Relaxed structures: amorphous SiO2/HfO2 with an oxide layer of 50% P and 50% Sn

Each slab has the added oxide between SiO2 below and HfO2 above. Learned potentials melted, quenched and relaxed it. DFT then relaxed only its middle, for up to 12 steps.

A slab (Hf24O114P4Si24Sn4), relaxed in r2SCAN:
170
Lattice="10.5 0 0 0 10.5 0 0 0 30" pbc="T T F"
O 3.287 2.171 5.335
O 3.533 9.895 5.279
O 1.272 0.677 5.368
O 3.229 7.18 5.628
O 9.991 2.781 5.722
O 2.45 4.68 5.845
Si 2.821 0.724 5.882
O 5.011 3.895 6.022
O 9.232 0.253 6.071
Si 0.002 1.269 6.129
O 7.404 2.807 6.178
Si 3.462 3.5 6.242
Si 3.416 8.642 6.309
Si 2.376 6.126 6.54
Si 8.826 3.444 6.649
O 8.62 5.064 6.748
O 0.836 6.633 6.702
Si 6.089 3.212 7.026
O 1.993 8.897 7.105
O 4.726 8.61 7.242
O 7.237 9.408 7.196
O 6.768 6.92 7.442
Si 8.752 9.887 7.37
O 3.221 0.674 7.488
O 9.786 8.64 7.543
Si 0.744 7.982 7.632
O 0.48 1.343 7.688
O 5.498 1.942 7.848
O 3.233 3.182 7.841
Si 7.53 5.58 7.864
Si 6.188 8.374 7.86
O 6.457 4.384 8.077
O 3.021 6.167 8.055
O 9.069 2.975 8.191
Si 3.953 1.817 8.39
O 8.807 0.345 8.69
Si 9.789 1.639 8.749
O 1.041 7.573 9.161
O 8.31 5.889 9.264
Si 2.414 6.756 9.474
O 5.991 8.486 9.47
O 4.065 1.429 9.935
O 0.039 1.821 10.122
O 3.462 7.835 10.051
O 1.984 5.6 10.514
Si 4.882 8.306 10.654
Si 8.442 6.19 10.842
O 8.279 7.789 11.142
Si 4.801 0.914 11.292
O 9.929 5.867 11.385
O 4.728 9.786 11.365
O 6.356 1.402 11.468
O 7.251 5.403 11.626
Si 10.443 2.289 11.652
Si 0.906 5.286 11.696
O 5.286 7.11 11.665
O 0.663 3.699 11.795
O 8.824 2.374 11.917
O 8.3 10.276 12.054
Si 7.729 1.258 12.289
O 4.823 4.409 12.296
Si 8.746 8.736 12.344
Si 5.833 5.74 12.367
O 0.717 1.181 12.506
O 4.026 1.726 12.458
O 10.359 8.744 12.545
O 1.584 5.847 13.072
Si 4.116 3.176 13.188
O 2.605 3.567 13.639
O 8.032 8.298 13.743
Sn 0.587 10.163 13.654
O 6.029 6.088 13.932
O 7.591 1.418 13.957
Si 2.184 4.985 14.334
O 2.309 9.268 14.35
O 4.977 3.016 14.549
O 9.761 2.55 14.717
O 7.526 3.858 14.72
P 8.239 2.572 14.887
O 1.5 0.808 15.216
Sn 5.447 4.784 15.249
O 0.784 4.864 15.244
O 3.465 5.464 15.195
O 6.01 9.84 15.244
O 9.742 10.32 15.191
Sn 7.952 9.47 15.273
P 2.465 10.141 15.619
O 3.865 0.315 15.756
O 8.148 1.947 16.332
P 5.21 10.294 16.493
Hf 10.45 1.595 16.551
P 0.166 4.945 16.674
O 9.257 5.509 16.735
O 2.103 9.38 16.872
O 6.228 4.851 17.019
O 5.849 1.016 17.122
O 8.041 9.153 17.147
O 0.096 3.519 17.247
O 4.842 9.156 17.402
O 1.665 1.57 17.483
O 1.205 5.771 17.453
O 9.466 0.968 18.335
Hf 7.447 1.782 18.32
Hf 7.582 5.492 18.271
O 6.453 7.191 18.59
O 3.756 7.045 18.677
O 8.308 3.641 18.843
O 8.959 7.036 18.834
Hf 2.828 8.977 18.822
O 3.855 0.32 18.946
O 3.232 3.748 18.969
Hf 7.694 8.683 19.014
Sn 2.366 5.647 19.096
Hf 2.422 1.767 19.216
O 7.135 0.137 19.384
O 1.431 7.576 19.547
O 1.416 10.307 19.625
O 5.957 2.249 19.654
O 6.129 5.19 19.965
O 0.722 5.131 20.099
Hf 10.132 0.417 20.229
Hf 5.145 7.076 20.2
O 0.759 2.229 20.25
Hf 4.81 3.724 20.333
Hf 9.777 3.668 20.324
Hf 10.201 7.006 20.343
Hf 5.263 0.168 20.351
O 6.254 8.766 20.557
O 9.243 8.991 20.568
O 3.791 8.92 20.677
O 3.645 5.534 20.812
O 3.764 1.923 20.891
O 8.808 1.916 20.857
O 8.878 5.435 20.879
O 4.864 0.197 22.438
O 4.864 3.695 22.439
O 4.865 7.196 22.435
O 10.115 0.188 22.452
O 10.117 3.689 22.455
O 10.117 7.191 22.455
O 2.337 0.192 22.634
O 7.589 0.201 22.645
O 2.339 3.695 22.637
O 7.591 3.697 22.643
O 2.336 7.194 22.632
O 7.593 7.199 22.644
Hf 3.456 1.944 22.919
Hf 8.707 1.947 22.939
Hf 3.455 5.446 22.919
Hf 8.708 5.447 22.939
Hf 3.455 8.944 22.917
Hf 8.707 8.95 22.938
Hf 0.875 0.19 24.032
Hf 6.116 0.2 24.027
Hf 0.876 3.691 24.034
Hf 6.117 3.698 24.026
Hf 0.875 7.192 24.034
Hf 6.117 7.199 24.024
O 10.084 1.941 24.408
O 4.826 1.951 24.395
O 10.08 5.44 24.412
O 4.824 5.452 24.393
O 4.824 8.949 24.391
O 10.08 8.948 24.411
O 2.026 1.941 24.451
O 7.267 1.951 24.461
O 2.023 5.446 24.451
O 7.264 5.449 24.456
O 2.024 8.939 24.451
O 7.264 8.95 24.457

A slab (Hf24O114P4Si24Sn4), relaxed in r2SCAN:
170
Lattice="10.5 0 0 0 10.5 0 0 0 30" pbc="T T F"
O 6.418 1.572 5.439
O 4.098 6.416 5.44
O 6.151 4.342 5.465
O 1.29 6.825 5.484
O 8.534 3.008 5.612
O 9.166 7.465 5.584
O 7.341 9.453 5.746
O 0.769 2.7 6.011
Si 6.956 3.012 6.008
O 6.619 6.899 6.016
O 4.811 10.078 6.004
O 10.021 4.987 6.074
Si 5.498 5.743 6.072
Si 6.309 0.128 6.198
Si 10.364 6.546 6.214
Si 2.75 7.057 6.179
Si 7.791 7.989 6.299
Si 9.867 3.431 6.419
O 2.774 8.665 6.41
O 2.642 0.963 6.469
Si 3.431 10.082 6.833
Si 2.055 2.389 6.967
O 3.116 3.634 6.987
O 6.863 2.955 7.641
O 5.06 5.32 7.579
O 2.64 6.227 7.573
O 6.517 0.387 7.783
O 10.346 6.828 7.825
Si 3.524 4.917 7.932
O 8.091 8.083 7.907
O 9.66 3.035 7.994
O 3.594 10.123 8.439
O 1.585 2.335 8.525
Si 6.589 1.735 8.669
Si 9.029 7.041 8.746
O 8.13 5.674 8.919
Si 0.237 2.917 9.219
O 5.175 1.986 9.398
O 3.38 4.607 9.48
O 7.665 1.432 9.856
O 6.155 7.005 9.981
Si 3.332 9.793 10.012
O 0.466 4.312 10.064
Si 7.004 5.616 10.077
O 5.959 4.4 10.177
O 10.305 1.813 10.299
O 9.333 7.54 10.253
O 3.984 8.361 10.359
O 1.801 9.72 10.573
Si 4.402 4.52 10.72
O 3.962 0.433 10.974
Si 4.809 1.791 10.972
Si 4.998 7.35 11.065
Si 7.492 0.956 11.404
O 4.064 3.129 11.472
O 7.86 5.643 11.451
O 4.362 5.93 11.513
O 7.312 9.855 11.569
Si 0.583 4.639 11.679
Si 9.012 6.775 11.664
O 6.115 1.629 11.916
Si 10.232 1.87 11.914
Si 1.415 9.911 12.144
O 2.073 4.864 12.208
O 10.318 5.995 12.152
O 8.76 1.336 12.324
O 10.379 3.38 12.423
O 5.688 7.978 12.386
O 0.912 0.924 12.479
Si 7.067 8.757 12.717
O 0.308 8.913 12.72
O 8.374 7.781 12.762
O 2.78 9.676 13.089
O 2.998 7.255 13.529
O 4.404 4.413 14.043
Sn 2.583 5.256 14.073
P 2.881 8.601 14.224
O 6.885 9.27 14.245
O 1.848 3.543 14.729
Sn 10.169 9.23 14.654
O 6.591 3.611 14.992
O 5.867 6.119 14.985
P 5.467 4.65 15.103
O 4.114 8.956 15.114
O 1.69 8.805 15.185
Sn 6.082 8.023 15.523
O 2.332 6.111 15.811
O 7.928 7.301 16.091
O 2.251 1.037 16.189
O 10.254 2.22 16.335
Sn 1.65 2.931 16.541
O 4.943 4.291 16.542
O 4.994 0.921 16.617
O 7.939 1.428 16.557
Hf 6.207 2.377 16.682
O 10.252 7.414 16.872
Hf 3.436 10.264 17.093
P 9.24 1.712 17.338
P 8.797 7.396 17.346
O 5.354 8.253 17.252
O 0.717 4.561 17.37
Hf 1.609 6.639 17.576
O 9.736 0.481 18.049
O 3.001 3.171 18.108
O 2.563 8.488 18.104
O 8.412 8.639 18.12
O 8.551 6.174 18.32
O 8.88 2.832 18.378
O 3.418 6.04 18.37
O 6.175 3.047 18.574
O 2.306 0.735 18.67
Hf 4.549 4.425 18.696
Hf 4.564 7.622 18.954
O 4.433 9.841 18.956
Hf 10.158 4.62 19.079
O 7.17 0.329 19.314
O 5.822 5.903 19.269
O 0.668 6.243 19.312
Hf 9.093 9.832 19.684
Hf 2.473 2.509 20.001
O 0.694 3.227 19.954
O 0.468 9.481 19.957
Hf 2.359 9.651 20.038
Hf 7.554 2.464 20.161
Hf 7.511 6.541 20.213
O 6.208 8.174 20.208
O 3.768 4.015 20.483
O 8.431 4.527 20.498
Hf 5.665 10.13 20.456
O 8.968 1.145 20.734
O 8.777 8.008 20.699
O 3.56 8.133 20.694
O 3.456 0.836 20.78
O 5.942 1.549 20.885
O 2.251 2.772 22.325
O 7.501 2.772 22.328
O 2.251 6.274 22.325
O 7.501 6.272 22.327
O 2.252 9.772 22.325
O 7.502 9.77 22.327
O 4.78 2.771 22.523
O 10.029 2.769 22.527
O 4.78 6.27 22.522
O 10.029 6.268 22.526
O 4.78 9.771 22.521
O 10.03 9.769 22.524
Hf 3.669 1.022 22.809
Hf 8.919 1.017 22.812
Hf 3.668 4.521 22.808
Hf 8.917 4.518 22.813
Hf 3.667 8.021 22.807
Hf 8.917 8.018 22.812
Hf 1.005 2.768 23.912
Hf 6.254 2.769 23.913
Hf 1.005 6.268 23.912
Hf 6.254 6.27 23.913
Hf 1.006 9.767 23.911
Hf 6.253 9.77 23.912
O 2.302 1.02 24.282
O 5.109 1.021 24.334
O 7.551 1.019 24.285
O 10.36 1.017 24.337
O 2.3 4.52 24.28
O 5.109 4.522 24.336
O 7.55 4.521 24.286
O 10.359 4.519 24.34
O 2.301 8.021 24.283
O 5.109 8.021 24.334
O 7.55 8.021 24.287
O 10.361 8.018 24.337

A slab (Hf24O114P4Si24Sn4), relaxed in r2SCAN:
170
Lattice="10.5 0 0 0 10.5 0 0 0 30" pbc="T T F"
O 5.259 4.156 5.428
O 2.559 4.74 5.358
O 4.433 6.752 5.372
O 10.474 4.151 5.695
Si 4.066 5.213 5.806
O 2.59 8.597 5.805
O 5.955 1.586 5.913
O 5.133 9.379 5.868
O 7.864 3.404 6.106
O 10.284 9.016 6.083
Si 4.122 8.143 6.211
Si 6.244 3.152 6.292
Si 1.242 4.993 6.31
O 0.971 6.608 6.341
O 7.634 10.082 6.369
Si 6.064 0.06 6.526
Si 1.165 8.214 6.512
Si 9.262 3.897 6.77
Si 8.955 9.348 7.008
O 3.843 5.244 7.405
O 9.126 5.378 7.412
O 8.441 7.936 7.582
O 5.896 3.523 7.838
O 4.256 7.725 7.809
O 1.379 4.453 7.861
O 5.434 0.229 8.026
O 9.848 2.943 7.984
O 1.408 8.662 8.045
O 6.817 6.023 8.186
O 9.446 10.3 8.222
Si 8.358 6.497 8.262
Si 3.867 6.323 8.599
Si 6.134 4.733 8.899
Si 0.545 3.571 8.959
Si 1.565 7.933 9.417
O 0.19 7.181 9.481
O 2.675 6.747 9.564
Si 5.575 10.489 9.61
Si 8.645 0.151 9.663
O 1.188 2.263 9.65
O 4.86 5.479 9.666
O 7.129 9.995 9.75
O 8.485 1.76 9.892
O 8.562 6.319 9.894
O 7.073 4.02 10.051
O 0.08 4.625 10.076
O 5.336 1.431 10.308
O 4.417 9.548 10.309
Si 10.066 6.107 10.499
O 1.768 9.082 10.491
O 3.07 3.621 10.563
Si 7.946 2.923 10.895
Si 2.138 2.353 10.979
O 9.409 10.051 10.958
Si 3.057 9.772 11.236
O 2.75 0.874 11.288
Si 5.51 1.719 11.895
O 9.148 3.506 11.856
Sn 4.103 4.634 11.914
O 7.029 2.24 12.023
O 0.021 6.524 11.975
O 1.239 2.817 12.259
O 4.509 2.779 12.513
O 6.057 5.276 12.457
O 2.951 8.918 12.607
Si 9.437 10.194 12.591
O 5.479 0.331 12.732
Si 10.228 2.751 12.816
O 2.83 5.862 12.759
Sn 1.315 7.739 12.925
O 9.8 1.225 12.979
O 0.012 9.194 13.195
O 7.959 9.99 13.261
Si 6.565 10.471 13.883
P 6.056 5.017 13.977
O 10.28 3.452 14.33
O 6.966 3.73 14.282
O 4.606 4.631 14.258
O 1.374 6.965 14.707
O 4.128 7.466 14.742
O 6.699 1.341 14.825
O 5.943 9.333 14.805
Hf 2.983 5.864 14.882
O 6.586 6.112 14.865
O 3.423 10.094 15.319
O 2.02 4.019 15.355
Si 4.479 8.895 15.367
O 1.043 1.668 15.517
P 6.85 2.71 15.505
P 0.76 3.179 15.524
O 8.072 2.728 16.384
O 5.71 3.17 16.391
Hf 2.3 0.532 16.638
O 4.118 5.505 16.704
O 0.151 3.551 16.885
Hf 6.083 6.625 16.854
O 4.797 8.444 16.917
O 3.497 1.95 17.082
O 7.55 8.089 17.174
O 9.92 9.096 17.499
Sn 3.953 3.746 17.628
O 7.131 5.222 17.607
O 2.177 9.257 17.679
P 8.604 8.598 18.117
Hf 7.227 3.264 18.327
O 1.462 1.212 18.533
O 6.125 1.657 18.571
O 2.181 6.83 18.696
Sn 3.8 8.283 18.681
Hf 0.453 2.942 18.816
O 5.283 6.871 18.785
O 9.041 2.201 18.891
O 2.359 3.989 18.942
O 9.216 7.363 18.93
Hf 0.756 8.33 18.993
O 5.236 4.019 19.128
O 8.101 9.671 19.109
O 5.016 9.562 19.546
O 0.075 4.546 19.967
O 7.63 4.409 20.053
O 2.483 8.99 20.127
Hf 9.07 0.651 20.232
Hf 5.51 0.763 20.169
Hf 1.992 5.581 20.241
O 0.122 9.789 20.204
Hf 5.73 5.636 20.271
Hf 1.969 0.396 20.361
Hf 8.998 5.832 20.364
O 3.698 1.469 20.741
O 0.432 6.92 20.75
O 0.348 1.762 20.779
O 3.818 6.296 20.816
O 7.336 1.373 20.903
O 7.292 6.846 20.851
O 2.057 0.374 22.453
O 5.556 0.375 22.453
O 9.059 0.375 22.454
O 2.056 5.626 22.452
O 5.557 5.626 22.452
O 9.058 5.625 22.451
O 2.057 2.9 22.645
O 5.557 2.901 22.648
O 9.055 2.901 22.645
O 2.056 8.152 22.643
O 5.557 8.152 22.647
O 9.056 8.151 22.645
Hf 0.305 1.786 22.935
Hf 3.806 1.786 22.936
Hf 7.306 1.786 22.936
Hf 0.306 7.036 22.934
Hf 3.806 7.037 22.934
Hf 7.306 7.037 22.934
Hf 2.057 4.372 24.035
Hf 5.557 4.372 24.035
Hf 9.056 4.373 24.035
Hf 2.057 9.622 24.036
Hf 5.557 9.622 24.037
Hf 9.058 9.622 24.037
O 0.307 0.416 24.41
O 3.806 0.416 24.411
O 7.306 0.415 24.41
O 0.305 5.666 24.408
O 3.805 5.666 24.408
O 7.308 5.665 24.408
O 0.306 3.225 24.458
O 3.807 3.225 24.461
O 7.306 3.224 24.463
O 0.307 8.474 24.459
O 3.806 8.474 24.46
O 7.307 8.474 24.462

A slab (Hf24O114P4Si24Sn4), relaxed in r2SCAN:
170
Lattice="10.5 0 0 0 10.5 0 0 0 30" pbc="T T F"
O 8.712 0.802 5.339
O 3.571 0.845 5.506
O 0.924 1.578 5.454
O 3.072 6.178 5.495
O 9.361 3.34 5.581
O 2.744 3.464 5.595
O 6.132 10.405 5.737
O 8.337 8.736 5.78
Si 9.87 1.815 5.918
O 0.664 5.128 5.902
Si 2.43 1.911 6.023
O 8.807 6.131 5.99
O 4.128 8.732 5.965
Si 2.249 4.91 6.143
Si 7.721 10.218 6.082
Si 9.651 4.77 6.325
Si 4.583 10.281 6.264
Si 3.612 7.319 6.551
Si 8.448 7.494 6.821
O 4.711 6.505 7.429
O 9.931 1.533 7.522
O 7.008 7.413 7.515
O 2.51 1.845 7.65
O 2.352 7.602 7.561
O 7.852 10.403 7.695
O 2.392 4.998 7.768
O 4.439 0.126 7.867
O 9.295 4.494 7.897
O 9.434 7.773 8.099
O 7.606 2.42 8.191
O 6.715 4.896 8.279
Si 6.062 6.389 8.29
Si 8.604 1.15 8.376
Si 7.96 3.932 8.65
Si 2.115 6.365 8.6
Si 3.667 1.329 8.669
O 4.771 2.489 9.045
O 0.651 6.425 9.302
Si 10.198 7.728 9.519
O 2.783 0.686 9.828
O 3.222 6.484 9.756
O 5.968 6.941 9.787
O 8.955 0.825 9.905
O 0.717 8.894 10.087
Sn 6.017 8.926 10.073
O 8.136 3.976 10.238
Si 5.255 2.351 10.708
O 9.02 7.75 10.668
O 6.605 1.45 10.841
O 0.099 3.857 10.96
O 4.268 8.683 10.966
Si 3.555 7.243 11.142
Si 8.109 0.988 11.292
Si 2.712 0.943 11.421
O 5.354 3.813 11.403
Si 9.081 3.75 11.519
O 2.775 4.282 11.499
O 4.21 1.527 11.667
Si 1.266 8.865 11.658
O 1.613 2.008 11.877
Si 1.368 3.594 11.924
O 2.121 7.515 11.87
O 4.445 6.24 12.044
O 8.127 9.976 11.953
O 8.752 2.24 12.107
Si 8.943 8.535 12.126
O 2.202 10.091 12.094
Si 4.201 4.659 12.201
O 8.828 4.922 12.579
O 10.447 8.858 12.597
O 8.249 7.477 13.134
O 0.902 4.15 13.355
Si 8.305 5.949 13.696
O 4.11 4.385 13.815
O 6.878 5.419 14.167
O 2.224 6.421 14.653
O 6.591 10.298 14.673
Sn 2.168 4.395 14.793
O 9.306 5.933 15.024
O 2.514 2.483 15.088
O 3.123 8.739 15.153
O 4.638 6.782 15.31
Hf 5.505 4.997 15.445
P 3.195 7.244 15.493
O 5.533 3.027 15.968
O 9.659 9.762 16.115
P 6.223 10.425 16.101
O 4.669 0.347 16.229
O 8.818 3.777 16.235
O 0.63 4.822 16.298
P 9.563 5.113 16.332
Hf 3.752 2.246 16.519
O 3.262 4.508 16.593
O 7.013 1.021 16.866
O 2.869 7.202 17.016
O 6.354 9.148 16.962
Hf 3.063 9.483 17.048
O 2.267 0.804 17.102
O 6.626 5.104 17.117
Hf 7.245 2.953 17.337
O 1.151 9.036 17.522
P 10.219 9.578 17.461
O 9.269 5.883 17.584
Sn 1.891 5.132 18.036
O 10.254 0.439 18.364
O 3.251 2.652 18.509
O 9.388 8.76 18.473
O 4.326 9.73 18.594
Sn 1.365 1.679 18.666
O 8.421 2.579 18.846
O 0.631 3.509 18.768
O 5.063 6.978 18.811
O 5.869 3.465 18.86
O 0.91 6.6 18.878
Hf 6.272 8.793 18.993
Hf 6.494 5.543 19.107
O 7.559 7.296 19.362
O 3.051 5.058 19.66
Hf 9.589 6.764 19.738
O 7.42 10.155 19.854
O 8.224 5.011 20.004
Hf 4.359 3.286 20.119
O 2.095 0.815 20.202
Hf 9.511 3.448 20.219
Hf 9.294 10.233 20.217
Hf 3.755 6.897 20.355
O 2.611 8.444 20.405
Hf 3.633 10.175 20.445
O 4.883 1.473 20.771
O 10.149 1.556 20.762
O 5.284 5.113 20.782
O 0.015 5.186 20.799
O 10.12 8.478 20.81
O 5.194 8.578 20.814
O 3.947 3.291 22.423
O 9.202 3.309 22.422
O 3.953 6.78 22.429
O 9.205 6.808 22.421
O 3.946 10.303 22.432
O 9.199 10.297 22.43
O 1.224 3.302 22.624
O 6.476 3.3 22.61
O 1.232 6.803 22.621
O 6.478 6.796 22.612
O 1.225 10.299 22.637
O 6.471 10.301 22.626
Hf 0.113 1.552 22.915
Hf 5.355 1.551 22.913
Hf 5.356 5.046 22.907
Hf 0.112 5.054 22.908
Hf 0.112 8.549 22.92
Hf 5.364 8.546 22.91
Hf 2.696 3.298 24.012
Hf 7.94 3.304 24.003
Hf 2.696 6.794 24.014
Hf 7.946 6.8 24.003
Hf 2.697 10.298 24.02
Hf 7.943 10.302 24.011
O 1.545 1.552 24.445
O 3.986 1.551 24.389
O 6.793 1.557 24.436
O 9.232 1.558 24.377
O 3.986 5.037 24.383
O 1.543 5.052 24.441
O 6.791 5.051 24.432
O 9.233 5.059 24.374
O 3.988 8.541 24.377
O 6.797 8.547 24.434
O 9.236 8.55 24.386
O 1.547 8.544 24.45

A slab (Hf24O114P4Si24Sn4), relaxed in r2SCAN:
170
Lattice="10.5 0 0 0 10.5 0 0 0 30" pbc="T T F"
O 4.519 5.859 5.307
O 6.736 7.377 5.446
O 4.384 8.617 5.408
O 4.951 3.143 5.641
O 5.227 0.574 5.843
O 8.844 5.83 5.784
Si 5.155 7.275 5.83
O 8.979 3.137 5.983
O 2.621 10.382 6.096
O 0.638 4.596 6.24
Si 4.517 4.554 6.298
Si 4.161 9.939 6.315
Si 8.043 7.101 6.38
O 9.036 8.365 6.442
O 8.569 0.456 6.489
Si 9.541 4.578 6.5
O 1.422 2.11 6.551
Si 5.426 1.963 6.658
Si 8.461 1.982 7.005
O 3.075 4.313 6.991
Si 1.598 0.597 7.131
Si 1.624 3.633 7.105
O 6.899 2.22 7.224
Si 9.264 9.726 7.279
O 0.322 10.137 7.324
O 5.689 4.797 7.405
O 5.017 7.252 7.456
O 7.51 6.721 7.878
O 4.508 1.939 8.012
O 4.37 9.854 7.954
O 9.303 4.631 8.133
Si 6.006 6.187 8.177
O 9.339 2.092 8.386
O 2.257 0.732 8.61
O 1.1 3.578 8.658
O 8.564 9.489 8.746
Si 3.866 0.668 8.796
Si 10.008 3.449 9.018
O 5.774 6.044 9.742
O 3.15 6.283 10.126
O 1.46 8.554 10.112
O 4.424 0.532 10.296
Si 8.467 9.991 10.293
O 9.748 0.477 10.495
O 7.021 0.16 10.6
O 9.766 3.757 10.569
Si 4.579 5.804 10.778
O 0.64 6.057 10.791
Si 1.872 7.104 10.769
Sn 0.939 10.207 11.078
O 4.672 4.278 11.319
Si 5.647 0.529 11.385
O 2.001 1.297 11.363
O 8.709 8.794 11.395
Si 0.137 4.712 11.567
O 5.793 2.019 12.028
O 1.387 3.829 12.054
O 4.828 6.744 12.059
O 2.317 7.543 12.267
Si 1.945 2.397 12.585
Si 4.89 3.253 12.552
O 5.295 9.988 12.577
O 9.702 5.179 12.782
O 0.214 9.651 12.878
Si 9.162 9.022 12.959
O 3.466 2.744 13.079
Si 3.602 7.006 13.085
O 8.156 10.114 13.613
O 1.004 1.824 13.743
O 9.181 7.597 13.722
O 3.153 5.601 13.761
O 3.155 0.082 13.94
O 5.694 3.886 13.879
O 7.434 5.651 13.97
Si 9.069 6.009 14.003
Si 4.462 9.682 13.95
O 4.159 8.097 14.097
Sn 1.315 0.128 14.731
P 6.446 4.864 14.858
O 1.63 8.606 14.907
O 8.974 2.623 15.137
Sn 8.492 0.78 15.177
O 5.407 9.862 15.264
O 9.616 5.497 15.417
O 5.415 5.873 15.395
Sn 3.504 5.35 15.638
O 10.103 10.383 15.687
O 7.103 4.176 16.02
O 2.077 6.518 16.235
O 6.851 0.975 16.319
P 1.814 8.043 16.305
O 1.961 1.149 16.406
Hf 9.223 3.936 16.587
P 6.046 10.177 16.636
O 3.477 3.967 16.907
O 0.579 3.205 17.037
O 0.484 8.224 17.022
O 2.993 8.743 16.996
O 7.107 9.118 16.992
P 1.229 1.903 17.498
O 5.034 10.309 17.751
O 8.498 2.305 18.307
O 0.334 1.052 18.38
O 8.656 4.844 18.361
O 2.362 2.274 18.562
O 5.574 4.94 18.652
O 8.995 7.376 18.749
O 5.54 2.364 18.755
Hf 3.99 3.605 18.798
O 5.492 7.786 18.846
O 2.078 7.279 18.875
Hf 0.266 8.504 18.974
Hf 3.642 8.743 18.993
Hf 7.46 8.68 19.011
Hf 7.16 3.682 19.076
O 9.289 9.8 19.373
O 1.74 9.733 19.586
Hf 9.039 1.216 19.883
O 7.05 10.407 19.93
O 0.292 4.949 20.157
O 3.596 5.006 20.166
Hf 9.07 5.963 20.194
Hf 5.499 6.283 20.232
O 3.969 10.338 20.204
Hf 2.05 1.067 20.278
Hf 5.511 1.054 20.293
Hf 1.895 6.044 20.379
O 7.266 5.026 20.575
O 3.728 2.342 20.702
O 7.343 2.345 20.705
O 0.218 7.468 20.746
O 3.799 7.534 20.746
O 7.232 7.543 20.708
O 0.264 1.944 20.769
O 2.023 1.096 22.395
O 5.515 1.094 22.397
O 9.009 1.093 22.397
O 5.512 6.347 22.375
O 9.011 6.348 22.371
O 2.019 6.352 22.37
O 2.019 3.622 22.58
O 5.515 3.62 22.591
O 9.015 3.619 22.586
O 2.021 8.879 22.569
O 5.524 8.877 22.572
O 9.019 8.877 22.57
Hf 0.27 7.762 22.849
Hf 0.268 2.508 22.878
Hf 3.766 2.504 22.883
Hf 7.264 2.506 22.884
Hf 3.771 7.76 22.85
Hf 7.269 7.759 22.853
Hf 2.018 5.1 23.959
Hf 5.515 5.1 23.966
Hf 9.016 5.1 23.962
Hf 2.022 10.338 23.973
Hf 5.522 10.338 23.976
Hf 9.02 10.338 23.974
O 0.269 1.133 24.348
O 0.266 6.392 24.321
O 3.764 6.392 24.328
O 7.264 6.392 24.329
O 3.768 1.132 24.357
O 7.264 1.134 24.358
O 3.763 3.95 24.403
O 0.269 3.952 24.395
O 7.267 3.953 24.401
O 0.271 9.19 24.387
O 3.773 9.188 24.387
O 7.273 9.189 24.392
